Relaxed crystal structures

CsBrCl2 (R-3m), relaxed in r2SCAN+rVV10:
{"group": "R-3m", "cell": {"a": 6.13, "c": 11.734}, "sites": [["Cs", "3a", 0, 0, 0], ["Br", "3b", 0, 0, 0.5], ["Cl", "6c", 0, 0, 0.295]]}

CsBr2Cl (P4/mmm), relaxed in r2SCAN+rVV10:
{"group": "P4/mmm", "cell": {"a": 4.77, "c": 8.103}, "sites": [["Cs", "1c", 0.5, 0.5, 0], ["Cl", "1a", 0, 0, 0], ["Br", "2g", 0, 0, 0.3527]]}

NaBr2Cl (P4/mmm), relaxed in r2SCAN+rVV10:
{"group": "P4/mmm", "cell": {"a": 3.893, "c": 8.285}, "sites": [["Na", "1c", 0.5, 0.5, 0], ["Cl", "1a", 0, 0, 0], ["Br", "2g", 0, 0, 0.3589]]}

CsBr2Cl (P4/nmm), relaxed in r2SCAN+rVV10:
{"group": "P4/nmm", "origin": 1, "cell": {"a": 6.526, "c": 8.144}, "sites": [["Cs", "2c", 0, 0.5, 0.1338], ["Cl", "2a", 0, 0, 0], ["Br", "4f", 0, 0, 0.3526]]}

CsBr2Cl (Pmma), relaxed in r2SCAN+rVV10:
{"group": "Pmma", "cell": {"a": 14.409, "b": 4.813, "c": 4.932}, "sites": [["Cs", "2f", 0.25, 0.5, 0.8778], ["Cl", "2e", 0.25, 0, 0.3901], ["Br", "4i", 0.0718, 0, 0.1232]]}

CsBr3Cl2 (P63/mmc), relaxed in r2SCAN+rVV10:
{"group": "P6_3/mmc", "cell": {"a": 6.117, "c": 13.002}, "sites": [["Cs", "2a", 0, 0, 0], ["Br", "2c", "1/3", "2/3", 0.25], ["Cl", "4f", "1/3", "2/3", 0.065], ["Br", "4f", "1/3", "2/3", 0.6602]]}

IBr2Cl (P21/m), relaxed in r2SCAN+rVV10:
{"group": "P2_1/m", "cell": {"a": 4.726, "b": 6.716, "c": 8.152, "beta": 89.9}, "sites": [["I", "2e", 0.2603, 0.25, 0.0035], ["Cl", "2e", 0.5754, 0.25, 0.2562], ["Br", "2e", 0.241, 0.25, 0.4998], ["Br", "2e", 0.9153, 0.25, 0.7356]]}

Br3Cl (Pmmn), relaxed in r2SCAN+rVV10:
{"group": "Pmmn", "origin": 2, "cell": {"a": 6.484, "b": 7.908, "c": 4.599}, "sites": [["Br", "2a", 0.25, 0.25, 0.0726], ["Br", "4e", 0.25, 0.5015, 0.7442], ["Cl", "2b", 0.25, 0.75, 0.4252]]}

KBr2Cl (P4/nmm), relaxed in r2SCAN:
{"group": "P4/nmm", "origin": 1, "cell": {"a": 5.951, "c": 8.197}, "sites": [["K", "2c", 0, 0.5, 0.1297], ["Cl", "2a", 0, 0, 0], ["Br", "4f", 0, 0, 0.3544]]}

KBr2Cl (P4/nmm), relaxed in r2SCAN+rVV10:
{"group": "P4/nmm", "origin": 1, "cell": {"a": 5.838, "c": 8.172}, "sites": [["K", "2c", 0, 0.5, 0.1332], ["Cl", "2a", 0, 0, 0], ["Br", "4f", 0, 0, 0.3542]]}

KBr2Cl (P21/m), relaxed in r2SCAN+rVV10:
{"group": "P2_1/m", "cell": {"a": 6.114, "b": 5.754, "c": 8.17, "beta": 107.09}, "sites": [["K", "2e", 0.2218, 0.25, 0.3932], ["Br", "2e", 0.7091, 0.25, 0.1109], ["Br", "2e", 0.7203, 0.25, 0.8213], ["Cl", "2e", 0.7439, 0.25, 0.4595]]}

KBr2Cl (Pnma), relaxed in r2SCAN+rVV10:
{"group": "Pnma", "cell": {"a": 9.496, "b": 5.793, "c": 8.538}, "sites": [["K", "4c", 0.8334, 0.25, 0.4542], ["Cl", "4c", 0.1608, 0.25, 0.362], ["Br", "4c", 0.3726, 0.25, 0.55], ["Br", "4c", 0.5716, 0.25, 0.732]]}

KBr2Cl (Pnma), relaxed in r2SCAN+rVV10:
{"group": "Pnma", "cell": {"a": 9.333, "b": 6.1, "c": 8.439}, "sites": [["K", "4c", 0.8245, 0.25, 0.4956], ["Br", "4c", 0.1605, 0.25, 0.3448], ["Br", "4c", 0.3732, 0.25, 0.5415], ["Cl", "4c", 0.5638, 0.25, 0.7316]]}
